Relaxed surfaces of La2Zn2O5 (Pnma)

Miller indices refer to the conventional cell with roughly a = 5.7 Å, b = 15.9 Å, c = 5.7 Å. A slab's termination, or an adsorbate's site, needn't be the most stable one. Unless it was free, the lattice is the bulk crystal's, which may come from another functional.

A (141) slab (32 La, 80 O and 32 Zn atoms), relaxed in r2SCAN with the first 56 atoms held:
144
Lattice="7.9393 0 0 -0.3882 22.4452 0 0 0 26.749" pbc="T T F"
O 5.842 2.818 11.57
La 5.678 16.818 11.727
Zn 3.543 19.908 11.704
La 1.804 16.752 11.793
La 1.68 5.434 11.889
La 2 0.246 11.989
Zn 3.873 2.807 11.972
Zn 7.842 2.807 11.972
La 5.745 5.368 11.955
Zn 7.366 8.439 11.951
O 1.709 13.628 11.983
Zn 3.679 14.029 11.972
Zn 7.648 14.029 11.972
O 5.648 14.431 11.961
Zn -0.009 19.62 11.992
La 6.065 0.179 12.055
Zn 3.814 8.151 12.239
La 1.679 11.241 12.216
La 5.553 11.307 12.15
O 1.903 2.796 12.373
O 5.702 7.642 12.747
O 3.582 9.962 12.862
O 7.084 20.986 13.061
O 4.213 1.202 13.185
O 7.649 4.721 13.233
O 7.405 12.437 13.173
O 0.273 9.506 13.318
O 0.756 18.297 13.314
O 2.729 6.954 13.435
O 3.212 15.745 13.431
O 3.775 20.531 13.516
O 7.599 1.605 13.564
O 4.019 12.815 13.576
O 4.339 4.266 13.688
O -0.098 15.29 13.887
O 5.722 17.61 14.002
O 1.969 0.011 14.376
La 1.806 14.011 14.533
Zn 7.61 17.101 14.51
La 5.871 13.945 14.599
La 5.747 2.627 14.694
Zn 0 0 14.777
Zn 3.97 0 14.777
La 1.873 2.561 14.76
Zn 3.494 5.632 14.757
O 5.776 10.821 14.788
Zn -0.194 11.223 14.777
Zn 3.776 11.223 14.777
O 1.775 11.624 14.766
Zn 4.058 16.813 14.798
La 5.678 19.884 14.794
La 1.804 19.818 14.86
Zn -0.058 5.344 15.045
La 5.745 8.434 15.022
La 1.68 8.5 14.956
O 5.582 22.434 15.179
O 3.707 18.378 8.048
O 3.895 3.706 8.18
O 7.674 7.793 8.284
O 3.154 13.137 8.294
O 3.293 20.995 8.306
O 3.814 9.561 8.408
O 7.525 20.655 8.369
O 6 0.839 8.737
La 1.678 19.556 8.769
La 5.338 19.675 8.845
O 1.886 5.748 8.976
Zn 3.269 11.303 9.015
O 1.385 16.924 8.952
La 1.84 8.241 9.106
La 5.595 8.275 9.108
Zn 7.216 22.314 9.119
Zn 4.282 0.036 9.231
La 5.784 3.036 9.228
Zn 3.82 5.524 9.179
Zn 7.806 5.97 9.244
La 1.457 14.329 9.195
O 5.695 16.286 9.162
Zn 3.673 16.915 9.165
La 2.074 3.1 9.284
O 7.348 12.936 9.341
La 5.174 13.959 9.284
O 5.779 5.772 9.425
Zn 7.487 16.924 9.365
Zn 7.695 11.143 9.604
O 1.537 10.599 9.905
O 0.055 4.071 10.229
O 3.408 1.403 10.272
O 3.34 15.31 10.292
O 3.662 7.427 10.47
O 0.215 0.903 10.636
O 6.655 9.856 10.582
O 7.033 18.477 10.622
O 4.134 12.232 10.66
O 4.765 21.063 10.659
O 3.595 4.406 10.841
O 0.008 15.587 10.853
O 0.275 7.055 11.004
O 3.737 18.067 11.057
O 1.655 20.366 11.143
O 1.83 4.885 15.606
O 7.687 7.185 15.692
O 3.209 18.197 15.745
O 3.476 9.665 15.896
O -0.111 20.846 15.908
O 3.658 1.904 16.112
O 6.658 4.189 16.09
O 4.39 6.775 16.127
O 7.29 13.02 16.089
O 4.769 15.396 16.167
O -0.178 17.825 16.279
O 0.465 1.404 16.477
O 0.145 9.941 16.457
O 3.429 21.181 16.52
O 1.948 14.653 16.844
Zn 3.729 14.109 17.145
O 5.645 19.48 17.324
Zn 3.936 8.327 17.384
O 4.076 12.316 17.408
Zn 7.53 2.771 17.518
La 6.25 11.293 17.464
Zn 3.618 19.282 17.505
La 1.411 22.152 17.465
La 5.64 22.216 17.521
Zn 4.208 2.938 17.63
Zn 7.751 8.337 17.584
O 5.729 8.966 17.587
La 2.028 10.923 17.554
La 1.645 17.011 17.643
La 5.829 16.977 17.641
Zn -0.336 19.728 17.57
Zn 0.215 13.949 17.734
O 2.099 8.328 17.797
O 1.598 19.504 17.773
La 6.086 5.577 17.904
O 5.812 1.967 18.012
La 1.806 5.696 17.98
O 7.61 15.691 18.341
O 0.191 4.256 18.443
O 3.899 4.597 18.38
O 0.33 12.115 18.455
O 3.75 17.459 18.465
O 7.529 21.545 18.569
O 7.717 6.874 18.701

A (001) slab (16 La, 40 O and 16 Zn atoms), relaxed in r2SCAN with the first 32 atoms held:
72
Lattice="5.5449 0 0 0 15.8683 0 0 0 26.5746" pbc="T T F"
O 2.212 11.901 11.171
O 0.196 2.246 11.406
O 0.196 5.689 11.406
Zn 0.244 11.901 11.575
La 2.613 1.799 11.8
La 2.613 6.136 11.8
Zn 0 0 11.867
Zn 0 7.934 11.867
La 2.932 9.733 11.934
La 2.932 14.07 11.934
Zn 5.301 3.967 12.158
O 5.349 10.18 12.328
O 5.349 13.623 12.328
O 3.333 3.967 12.563
O 3.961 0.276 13.072
O 3.961 7.658 13.072
O 1.189 0.276 13.502
O 1.189 7.658 13.502
O 0.56 3.967 14.012
O 2.577 10.18 14.247
O 2.577 13.623 14.247
Zn 2.529 3.967 14.416
La 0.159 9.733 14.641
La 0.159 14.07 14.641
Zn 2.772 0 14.708
Zn 2.772 7.934 14.708
La 5.385 1.799 14.775
La 5.385 6.136 14.775
Zn 3.016 11.901 15
O 2.968 2.246 15.169
O 2.968 5.689 15.169
O 4.985 11.901 15.404
O 1.03 0.167 8.019
O 1.03 7.767 8.019
O 0.591 3.967 8.433
O 2.569 10.114 8.857
O 2.569 13.689 8.857
Zn 2.416 3.967 8.978
Zn 2.678 8.039 9.036
La 0.27 9.714 9.029
La 0.27 14.089 9.029
Zn 2.678 15.763 9.036
La 5.464 1.857 9.072
La 5.464 6.078 9.072
Zn 3.046 11.901 9.312
O 3.005 2.248 9.454
O 3.005 5.686 9.454
O 5.038 11.901 9.677
O 4.345 8.136 10.082
O 4.345 15.666 10.082
O 1.576 8.193 10.761
O 1.576 15.61 10.761
O 4.349 8.193 15.814
O 4.349 15.61 15.814
O 1.573 8.136 16.493
O 1.573 15.666 16.493
O 2.265 11.901 16.898
O 0.232 2.248 17.121
O 0.232 5.686 17.121
Zn 0.273 11.901 17.263
La 2.692 1.857 17.503
La 2.692 6.078 17.503
Zn 5.45 8.039 17.538
La 3.042 9.714 17.546
La 3.042 14.089 17.546
Zn 5.45 15.763 17.538
Zn 5.189 3.967 17.597
O 5.341 10.114 17.717
O 5.341 13.689 17.717
O 3.364 3.967 18.142
O 3.802 0.167 18.555
O 3.802 7.767 18.555

A (010) slab (8 La, 20 O and 8 Zn atoms), relaxed in r2SCAN with the first 16 atoms held:
36
Lattice="5.5449 0 0 0 5.6822 0 0 0 29.7868" pbc="T T F"
Zn 0 0 11.787
Zn 2.772 2.841 11.787
O 3.961 1.206 12.063
O 1.189 1.635 12.063
La 5.385 2.908 13.586
La 2.613 5.615 13.586
O 2.968 3.302 14.033
O 0.196 5.221 14.033
Zn 5.301 0.292 15.754
O 3.333 0.696 15.754
O 0.56 2.145 15.754
Zn 2.529 2.549 15.754
O 2.968 3.302 17.476
O 0.196 5.221 17.476
La 5.385 2.908 17.923
La 2.613 5.615 17.923
O 4.951 3.5 7.869
O 2.179 5.023 7.869
Zn 3.095 3.383 7.975
Zn 0.322 5.14 7.975
O 5.316 0.46 9.511
O 2.544 2.381 9.511
La 2.92 0.105 9.988
La 0.147 2.736 9.988
O 4.354 4.043 11.514
O 1.581 4.48 11.514
O 3.908 1.122 19.516
O 1.135 1.719 19.516
Zn 2.824 2.86 19.839
Zn 0.052 5.663 19.839
O 4.502 3.95 20.024
O 1.729 4.573 20.024
La 3.047 0.156 21.539
La 0.274 2.685 21.539
O 5.364 0.448 21.952
O 2.592 2.393 21.952

A (001) slab (16 La, 40 O and 16 Zn atoms), relaxed in r2SCAN with the first 36 atoms held:
72
Lattice="5.5449 0 0 0 15.8683 0 0 0 28.9235" pbc="T T F"
O 1.584 8.21 11.836
O 1.584 15.592 11.836
O 2.212 11.901 12.345
O 0.196 2.246 12.58
O 0.196 5.689 12.58
Zn 0.244 11.901 12.749
Zn 0 0 13.041
La 2.613 1.799 12.974
La 2.613 6.136 12.974
Zn 0 7.934 13.041
La 2.932 9.733 13.108
La 2.932 14.07 13.108
Zn 5.301 3.967 13.333
O 5.349 10.18 13.502
O 5.349 13.623 13.502
O 3.333 3.967 13.737
O 3.961 0.276 14.247
O 3.961 7.658 14.247
O 1.189 0.276 14.677
O 1.189 7.658 14.677
O 0.56 3.967 15.186
O 2.577 10.18 15.421
O 2.577 13.623 15.421
Zn 2.529 3.967 15.591
La 0.159 9.733 15.815
La 0.159 14.07 15.815
Zn 2.772 0 15.882
La 5.385 1.799 15.949
La 5.385 6.136 15.949
Zn 2.772 7.934 15.882
Zn 3.016 11.901 16.174
O 2.968 2.246 16.343
O 2.968 5.689 16.343
O 4.985 11.901 16.578
O 4.356 8.21 17.088
O 4.356 15.592 17.088
O 0.945 0.094 9.165
O 0.945 7.841 9.165
O 0.57 3.967 9.601
O 3.067 10.068 9.976
O 3.067 13.735 9.976
Zn 2.405 3.967 10.134
La 5.456 1.859 10.248
La 5.456 6.075 10.248
Zn 2.622 8.095 10.162
La 5.535 9.67 10.18
La 5.535 14.133 10.18
Zn 2.622 15.707 10.162
Zn 3.093 11.901 10.476
O 2.986 2.249 10.607
O 2.986 5.685 10.607
O 5.188 11.901 10.863
O 4.317 8.044 11.334
O 4.317 15.759 11.334
O 1.544 8.044 17.59
O 1.544 15.759 17.59
O 2.416 11.901 18.061
O 0.214 2.249 18.316
O 0.214 5.685 18.316
Zn 0.32 11.901 18.448
La 2.683 1.859 18.676
La 2.683 6.075 18.676
La 2.763 9.67 18.743
La 2.763 14.133 18.743
Zn 5.178 3.967 18.79
Zn 5.394 8.095 18.762
Zn 5.394 15.707 18.762
O 0.294 10.068 18.947
O 0.294 13.735 18.947
O 3.342 3.967 19.322
O 3.717 0.094 19.758
O 3.717 7.841 19.758

A (131) slab (32 La, 80 O and 32 Zn atoms), relaxed in r2SCAN with the first 54 atoms held:
144
Lattice="7.9393 0 0 3.6785 19.8379 0 0 0 28.5259" pbc="T T F"
La 5.553 7.352 12.222
Zn 7.687 10.091 12.185
O 1.775 4.717 12.277
La 1.679 7.296 12.297
O 7.084 17.778 12.291
O 7.455 11.973 12.546
O 3.338 14.467 12.503
O 9.594 19.705 12.592
Zn 3.776 4.763 12.676
Zn 7.745 4.763 12.676
O 9.575 9.66 12.76
O 7.892 14.898 12.848
O 3.775 17.392 12.806
La 1.999 2.174 13.13
La 5.872 2.23 13.055
O 5.776 4.809 13.075
O 4.145 11.586 13.061
Zn 11.482 19.273 13.167
O 6.601 9.076 13.537
Zn 7.93 19.029 13.493
La 5.678 16.217 13.626
O 3.582 6.837 13.654
La 9.744 16.161 13.701
O 8.086 3.347 14.104
O 8.212 6.45 14.169
O 5.648 13.887 14.195
O 9.649 13.096 14.331
Zn 3.679 13.491 14.263
Zn 7.648 13.491 14.263
O 3.406 0.694 14.357
O 3.532 3.798 14.422
La 5.553 10.821 14.825
O 0.096 0.308 14.872
La 9.618 10.765 14.899
Zn 7.366 7.954 15.033
O 8.695 17.907 14.988
La 1.68 4.971 15.396
Zn 3.814 7.71 15.359
O 5.842 2.336 15.451
La 5.745 4.915 15.471
O 3.212 15.397 15.465
O 3.582 9.591 15.72
O 7.405 12.085 15.678
O 5.722 17.323 15.766
Zn 3.873 2.382 15.85
Zn 7.842 2.382 15.85
O 5.702 7.278 15.934
O 4.019 12.516 16.023
O 7.841 15.01 15.98
O 1.903 2.427 16.249
O 8.212 9.205 16.235
La 5.678 19.687 16.229
Zn 7.61 16.892 16.341
La 9.744 19.63 16.304
O 7.681 10.779 7.901
O 3.363 14.204 8.192
O 3.614 9.076 8.254
La 9.591 15.622 8.731
Zn 7.448 12.351 8.783
La 5.511 15.323 8.809
O 4.096 3.59 8.917
O 7.973 4.991 8.866
La 5.766 9.535 8.927
La 9.514 9.728 9.009
Zn 3.652 12.609 9.075
O 7.408 16.679 9.11
O 5.92 7.285 9.189
O 5.572 12.711 9.404
O 3.839 16.777 9.36
Zn 7.817 6.83 9.507
O 11.244 19.786 9.544
Zn 3.728 7.495 9.565
O 8.314 13.813 9.56
O 4.035 0.085 9.784
La 1.997 4.364 9.836
La 5.857 4.623 9.828
O 1.698 7.494 9.759
O 1.816 1.972 9.88
Zn 3.814 1.978 9.914
La 5.558 19.188 10.17
Zn 7.931 1.634 10.334
O 2.652 11.618 10.317
O 7.563 9.501 10.43
La 9.493 18.804 10.445
O 3.938 5.96 10.824
O 4.286 8.976 11.018
O 9.565 16.167 10.993
O 5.623 15.358 11.13
Zn 7.521 16.232 11.127
O 7.135 3.069 11.197
Zn 3.677 16.144 11.235
O 7.502 6.374 11.435
La 9.364 13.242 11.696
O 3.985 2.751 11.773
Zn 3.288 10.331 11.843
La 5.527 13.056 11.81
O 1.032 0.352 11.969
O 2.81 6.697 16.601
Zn 4.072 16.633 16.688
O 7.641 4.546 16.791
La 9.755 13.914 16.768
La 5.944 13.734 16.873
O 4.117 0.808 17.088
Zn 7.759 10.835 17.335
Zn 3.68 10.918 17.256
O 4.509 4.111 17.38
O 5.724 10.844 17.486
O 9.69 11.577 17.485
O 11.068 18.046 17.487
O 7.664 1.258 17.685
La 5.705 8.291 18.029
O 7.693 17.657 18.045
Zn 3.635 5.498 18.233
O 4.747 15.328 18.217
La 1.711 7.758 18.264
La 5.728 2.51 18.732
La 1.634 2.763 18.694
Zn 7.751 5.212 18.699
O 1.788 5.295 18.68
O 5.603 19.585 18.778
O 7.134 13.115 18.941
Zn 3.791 0.305 18.993
O 3.661 9.994 19.011
O 9.744 14.834 18.968
Zn 11.516 19.525 18.973
O 4.007 7.195 19.126
O 7.472 7.17 19.056
O 7.782 10.14 19.227
O 9.401 19.751 19.288
Zn 3.61 14.356 19.408
La 5.732 17.298 19.478
La 9.507 17.416 19.549
O 7.503 3.574 19.637
O 3.592 2.158 19.654
Zn 7.871 14.652 19.693
La 5.683 11.319 19.847
La 9.809 11.165 19.856
O 3.773 12.667 20.152
O 3.703 17.909 20.264
Zn 3.803 8.523 20.547
Zn 7.64 8.575 20.504
O 7.535 16.227 20.557
O 1.796 8.863 20.663
O 5.707 9.107 20.768

A (161) slab (40 La, 100 O and 40 Zn atoms), relaxed in r2SCAN with the first 62 atoms held:
180
Lattice="7.9393 0 0 -0.5823 28.614 0 0 0 26.6765" pbc="T T F"
La 5.872 1.685 11.445
O 3.212 8.813 11.369
La 1.999 1.607 11.496
O 5.582 13.12 11.529
O 1.849 5.318 11.629
La 1.485 15.724 11.623
La 5.359 15.802 11.571
O -0.116 22.818 11.57
O -0.098 8.277 11.726
Zn 3.737 4.719 12.028
O -0.048 11.398 12.013
O 7.017 25.719 12.003
Zn 3.105 18.736 12.222
Zn 0.185 4.38 12.254
Zn 7.493 18.397 12.448
O 3.338 11.718 12.463
O 3.631 26.011 12.472
O 3.388 14.839 12.75
O 1.441 17.799 12.846
O 3.406 0.299 12.905
La 5.871 7.314 12.905
La 1.806 7.392 12.853
O 5.648 9.997 12.947
La 5.357 21.432 13.031
La 1.292 21.509 12.979
O 0.079 14.303 13.107
O 0.95 2.824 13.291
Zn 3.679 9.907 13.338
Zn 7.648 9.907 13.338
O 5.388 23.818 13.27
Zn 3.387 24.214 13.338
Zn 7.357 24.214 13.338
O -0.486 28.377 13.262
O 6.407 16.99 13.385
O 7.261 20.051 13.414
O 1.387 24.61 13.406
O 7.279 5.511 13.57
La 1.418 26.997 13.645
O 1.709 9.817 13.73
La 5.483 26.919 13.697
O 5.916 2.015 13.83
La 5.551 12.422 13.824
La 1.486 12.5 13.772
O 3.951 19.515 13.771
O 3.969 4.975 13.927
Zn 7.804 1.417 14.229
O 4.019 8.096 14.214
O 3.144 22.417 14.204
Zn 7.172 15.434 14.422
Zn 4.252 1.078 14.455
Zn 3.62 15.095 14.648
O 7.405 8.416 14.664
O -0.242 22.709 14.673
O 7.455 11.537 14.951
O 5.508 14.496 15.047
La 1.999 4.012 15.105
La 5.872 4.09 15.053
O 1.775 6.694 15.148
O 6.89 25.611 15.106
La 1.485 18.129 15.232
La 5.359 18.207 15.18
O 4.145 11.001 15.308
O 0.171 13.911 7.611
O 7.13 27.064 7.633
La 6.308 15.026 8.05
O 6.532 17.319 8.09
Zn 7.418 25.277 8.057
O 4.09 4.034 8.395
O 3.415 18.867 8.418
Zn 2.991 24.296 8.407
La 2.165 13.878 8.54
O 1.389 25.425 8.46
O 7.393 20.806 8.593
O 3.415 6.637 8.657
O 2.629 22.447 8.689
La 1.251 27.819 8.675
La 5.318 27.983 8.688
O 6.005 1.66 8.839
O -0.049 6.261 8.949
O 4.141 25.744 8.94
Zn 3.92 2.309 9.015
La 5.571 5.639 8.974
La 1.587 20.159 8.973
Zn 7.808 2.211 9.13
O 1.72 2.487 9.062
La 1.933 5.038 9.155
O 4.251 15.26 9.247
Zn 3.432 17.094 9.176
La 5.664 19.267 9.187
O 1.687 16.285 9.31
O 6.846 24.059 9.309
O 0.014 9.961 9.424
O 3.405 11.992 9.388
Zn -0.017 17.099 9.375
O 3.676 0.366 9.613
Zn 7.678 8.015 9.695
O 5.692 8.295 9.745
Zn 6.985 22.183 9.834
O 0.211 0.265 9.962
Zn 3.88 7.731 10.059
O 7.201 15.332 10.271
Zn 3.513 21.919 10.334
O -0.364 18.603 10.538
La 5.986 10.392 10.578
La 1.803 10.602 10.623
O 1.507 13.466 10.731
O 5.327 21.394 10.65
La 1.125 24.632 10.813
La 5.145 24.741 10.835
O 7.439 3.225 10.857
O 4.213 17.756 10.979
O 1.393 27.092 11.016
Zn 3.706 12.976 11.061
O 5.283 27.789 11.091
O 3.891 2.876 11.249
O 4.892 5.982 11.174
O 2.427 20.44 11.19
Zn 7.53 13.313 11.312
Zn 3.316 27.609 11.278
Zn 7.318 27.56 11.347
O 3.128 23.49 11.369
Zn 7.396 20.868 15.329
O 3.646 24.938 15.308
Zn 7.766 6.501 15.364
O 3.466 16.938 15.428
Zn 3.459 20.819 15.398
O 2.465 13.832 15.503
O 4.347 27.988 15.486
Zn 3.651 6.838 15.616
O 1.492 20.639 15.585
O 3.144 2.058 15.697
O 5.382 21.336 15.661
O -0.082 16.589 15.819
La 1.629 23.687 15.842
O 5.85 6.349 15.946
La 5.649 23.796 15.864
O 1.448 27.035 16.026
O 7.721 1.211 16.139
La 5.554 9.212 16.053
La 1.371 9.423 16.099
Zn 3.262 26.509 16.342
O 0.156 4.482 16.405
Zn 3.477 12.083 16.618
O 7.146 19.549 16.715
Zn -0.21 26.245 16.842
O 1.665 11.519 16.931
Zn 7.618 11.799 16.982
O 3.681 19.448 17.063
Zn 7.374 2.715 17.301
O 3.952 7.823 17.288
O 7.343 9.853 17.253
O 5.671 3.529 17.367
O 3.106 4.554 17.429
O -0.071 24.369 17.368
La 1.694 0.547 17.49
Zn 3.925 2.72 17.5
La 5.424 14.776 17.522
Zn 7.488 17.603 17.547
O 5.637 17.327 17.615
O 7.406 13.553 17.728
La 1.787 14.175 17.703
Zn 3.437 17.505 17.661
O 2.634 22.684 17.736
La 5.188 28.269 17.703
O 1.352 18.154 17.837
O 3.942 13.178 18.02
La 1.457 20.445 17.989
La 5.524 20.609 18.001
O 4.146 25.982 17.987
La 5.192 5.936 18.137
O 7.322 27.622 18.083
O 5.386 23.003 18.217
O 3.942 0.947 18.259
O 3.267 15.78 18.282
Zn 3.784 24.132 18.27
O 0.826 2.495 18.586
La 1.05 4.788 18.626
Zn 7.296 23.151 18.62
O -0.355 21.364 19.044
O 7.187 5.903 19.066

A (112) slab (40 La, 100 O and 40 Zn atoms), relaxed in r2SCAN with the first 66 atoms held:
180
Lattice="12.4608 0 0 4.9349 16.0685 0 0 0 28.125" pbc="T T F"
La 11.338 10.011 11.836
O 7.221 12.212 11.805
O 10.349 12.208 11.83
La 2.356 1.954 11.979
O 8.662 5.895 11.967
O 12.773 7.877 12.047
O 6.894 8.451 11.955
O 4.55 13.901 12.144
O 9.558 15.879 12.246
Zn 5.285 12.127 12.336
O 10.501 0.328 12.511
La 11.338 14.294 12.518
Zn 8.614 4.058 12.556
La 2.356 6.237 12.662
Zn 0 0 12.814
Zn 8.698 8.034 12.814
La 15.04 9.831 12.966
La 6.058 1.774 13.11
Zn 8.782 12.01 13.072
O 6.894 15.741 13.117
Zn 12.111 3.941 13.292
O 7.838 0.189 13.382
O 12.845 2.167 13.484
O 4.623 8.191 13.582
La 15.04 14.114 13.649
O 10.501 7.618 13.673
O 8.734 10.173 13.661
O 7.046 3.86 13.798
O 10.175 3.856 13.823
La 6.058 6.057 13.792
O 3.727 2.097 13.922
O 12.845 5.567 14.026
Zn 12.461 7.835 14.063
O 12.076 10.103 14.099
Zn 8.698 15.87 14.063
O 8.734 13.573 14.203
La 6.403 9.614 14.333
O 5.415 11.81 14.327
O 14.747 11.814 14.302
La 9.882 1.556 14.476
O 3.727 5.497 14.464
O 7.838 7.479 14.544
O 14.42 8.053 14.452
O 12.076 13.504 14.641
O 17.084 15.482 14.743
Zn 12.811 11.73 14.833
La 6.403 13.896 15.015
O 10.501 15.998 15.008
Zn 3.679 3.66 15.053
La 9.882 5.839 15.159
Zn 3.763 7.636 15.311
Zn 12.461 15.671 15.311
La 10.105 9.433 15.463
La 1.123 1.376 15.607
Zn 3.847 11.612 15.569
O 14.42 15.343 15.614
Zn 7.176 3.543 15.789
O 7.838 15.86 15.879
O 7.911 1.769 15.981
O 12.149 7.794 16.079
La 10.105 13.716 16.146
O 5.566 7.22 16.17
O 3.799 9.775 16.158
O 2.111 3.463 16.295
O 5.24 3.458 16.32
La 13.584 5.659 16.289
Zn 6.357 9.005 8.024
O 4.678 8.366 8.123
O 5.863 1.018 8.381
La 12.399 10.432 8.421
La 3.861 2.477 8.541
O 14.284 9.11 8.468
O 11.894 0.509 8.605
O 9.675 2.97 8.589
Zn 9.338 4.747 8.604
La 3.133 6.789 8.666
O 7.965 8.542 8.742
O 4.065 4.727 8.838
O 6.107 10.795 8.845
Zn 6.061 12.55 8.885
La 12.206 15.103 8.945
O 7.373 4.692 8.97
Zn 1.205 0.78 9.142
Zn 9.864 8.378 9.111
O 12.356 12.674 9.078
O 1.635 2.778 9.197
O 9.848 6.391 9.232
O 10.011 10.761 9.312
O 15.531 12.527 9.341
O 6.131 14.234 9.278
La 7.459 2.453 9.491
O 11.714 8.641 9.521
La 3.635 10.282 9.465
O 9.26 0.054 9.632
O 3.088 0.588 9.811
O 13.676 6.254 9.842
Zn 10.387 12.545 9.802
O 10.03 14.371 9.892
La 16.243 14.76 9.953
La 11.034 2.066 10.148
Zn 13.62 4.361 10.145
La 7.389 6.562 10.168
Zn 13.55 8.226 10.235
Zn 4.986 0.322 10.283
Zn 13.876 12.486 10.444
La 7.915 10.278 10.573
O 5.076 2.615 10.79
Zn 4.494 4.479 10.785
O 6.871 0.244 10.871
O 3.177 8.116 10.876
O 13.602 10.566 10.913
O 0.557 0.534 11.018
O 9.541 8.599 11.136
O 11.94 4.151 11.233
La 7.561 14.599 11.162
La 11.074 6.368 11.252
O 8.662 2.47 11.484
O 5.304 6.07 11.497
Zn 8.753 0.323 11.585
O 2.644 4.261 11.581
Zn 4.975 8.202 11.654
O 4.479 10.474 11.703
O 13.626 13.89 11.715
O 8.026 5.131 16.4
O 11.078 1.573 16.546
Zn 16.25 15.402 16.477
Zn 7.477 7.507 16.583
O 7.24 9.71 16.557
O 9.798 11.493 16.599
O 16.246 13.271 16.666
La 13.919 9.232 16.808
O 12.895 11.451 16.834
O 9.478 7.511 16.946
La 4.833 1.163 16.951
O 2.818 7.107 16.961
O 12.122 15.014 17.105
O 7.247 13.177 17.191
O 11.454 4.961 17.323
Zn 7.911 11.337 17.3
La 13.834 13.427 17.454
O 5.399 15.63 17.578
Zn 11.13 3.07 17.779
Zn 7.531 15.255 17.798
La 4.656 5.529 17.877
Zn 11.313 7.531 17.904
La 8.759 1.032 17.984
Zn 11.261 11.316 18.046
La 5.159 9.035 18.095
O 10.989 9.465 18.243
O 9.513 15.002 18.202
O 2.726 1.323 18.297
Zn 2.096 3.125 18.297
La 8.599 5.351 18.641
O 7.274 7.539 18.632
O 13.099 7.108 18.679
O 6.436 1.187 18.828
O 9.387 3.084 18.765
O 2.281 4.922 18.802
La 5.119 13.309 18.76
O 14.931 9.405 18.884
Zn 11.454 14.979 18.923
Zn 2.504 7.391 19.041
O 11.126 12.956 19.038
O 12.626 2.846 19.116
La 9.016 8.839 19.202
O 5.001 11.083 19.201
Zn 6.429 2.881 19.305
O 6.39 4.616 19.343
O 4.358 7.214 19.32
O 8.33 11.104 19.256
Zn 15.539 11.028 19.443
O 15.063 12.829 19.406
O 13.376 15.209 19.459
La 12.387 5.238 19.595
O 10.338 6.629 19.611
La 0.787 0.6 19.681
La 8.894 13.208 19.691
O 7.025 14.605 19.712
Zn 14.916 14.592 20.243
O 16.645 15.162 20.315

A (120) slab (24 La, 60 O and 24 Zn atoms), relaxed in r2SCAN:
108
Lattice="5.6822 0 0 0 19.3594 0 0 0 29.296" pbc="T T F"
O 4.343 16.058 7.843
O 4.465 7.667 8.063
La 5.549 9.593 8.167
O 2.072 9.671 8.238
La 3.29 14.184 8.168
O 3.067 19.319 8.274
O 4.623 11.915 8.433
Zn 2.553 1.485 9.077
Zn 5.554 6.543 9.087
Zn 0.081 16.072 9.068
Zn 2.943 11.063 9.172
O 1.843 15.53 9.426
La 3.16 17.667 9.544
O 1.347 5.552 9.713
O 0.773 1.462 9.814
La 2.749 7.69 9.909
O 2.226 12.703 9.89
O 3.331 2.838 10.153
La 5.606 3.442 10.236
O 0.468 8.321 10.202
O 4.548 14.691 10.164
O 4.292 5.824 10.406
La 5.646 12.648 10.501
O 5.431 17.572 10.452
O 3.692 9.986 10.724
Zn 2.808 4.686 10.991
Zn 0.389 19.351 11.024
Zn 2.772 14.422 11.195
Zn 5.391 9.385 11.571
O 2.301 18.906 11.591
O 1.351 3.925 12.13
O 2.321 6.833 12.33
O 0.477 11.026 12.268
O 1.129 14.039 12.253
La 5.512 16.008 12.261
La 2.94 1.705 12.363
La 0.085 6.176 12.388
O 3.975 13.187 12.402
O 5.23 1.068 12.481
O 4.208 4.046 12.541
O 3.191 16.068 12.628
La 2.8 11.151 12.655
O 4.96 8.334 13.162
Zn 2.53 17.829 13.233
Zn 0.008 3.128 13.498
Zn 5.655 12.872 13.527
Zn 3.106 7.836 13.729
O 0.667 17.422 13.958
O 1.592 2.238 14.34
La 2.876 14.376 14.381
La 2.756 4.549 14.529
O 2.402 9.501 14.492
O 0.45 5.202 14.648
O 1.597 12.395 14.589
O 3.291 18.922 14.648
O 4.438 11.729 14.707
La 5.597 0.216 14.766
O 5.243 14.623 14.803
La 0.035 9.748 14.915
O 4.434 2.526 14.956
O 3.508 6.702 15.338
Zn 0.265 16.288 15.567
Zn 2.849 1.636 15.798
Zn 2.814 11.252 15.769
Zn 5.371 6.295 16.063
O 2.119 15.79 16.134
La 5.641 12.973 16.641
O 0.35 8.056 16.668
O 1.367 0.718 16.755
O 2.389 3.696 16.815
La 0.099 3.059 16.933
O 1.134 10.937 16.894
La 2.926 17.948 16.907
La 2.671 8.116 17.035
O 3.97 10.085 17.043
O 3.318 13.098 17.028
O 5.162 17.291 16.966
O 4.192 0.84 17.166
O 5.142 5.218 17.705
Zn 2.55 14.739 17.725
Zn 5.613 9.701 18.101
Zn 5.649 0.078 18.305
Zn 3.23 4.773 18.272
O 0.851 14.138 18.572
O 2.59 6.552 18.844
La 2.805 11.476 18.795
O 1.451 18.3 18.89
La 2.765 1.323 19.06
O 0.49 1.926 19.143
O 1.707 9.433 19.132
O 3.309 15.803 19.094
O 5.067 11.421 19.406
La 5.59 16.434 19.387
O 3.614 3.303 19.482
O 4.188 18.572 19.583
La 0.319 6.457 19.752
O 4.684 8.594 19.87
Zn 0.102 13.061 20.124
Zn 5.394 3.28 20.219
Zn 2.922 8.052 20.228
Zn 2.713 17.581 20.209
O 1.782 12.209 20.863
O 0.226 4.805 21.022
La 0.449 9.94 21.128
La 2.708 14.531 21.129
O 4.913 14.453 21.058
O 1.624 16.457 21.233
O 1.502 8.066 21.453
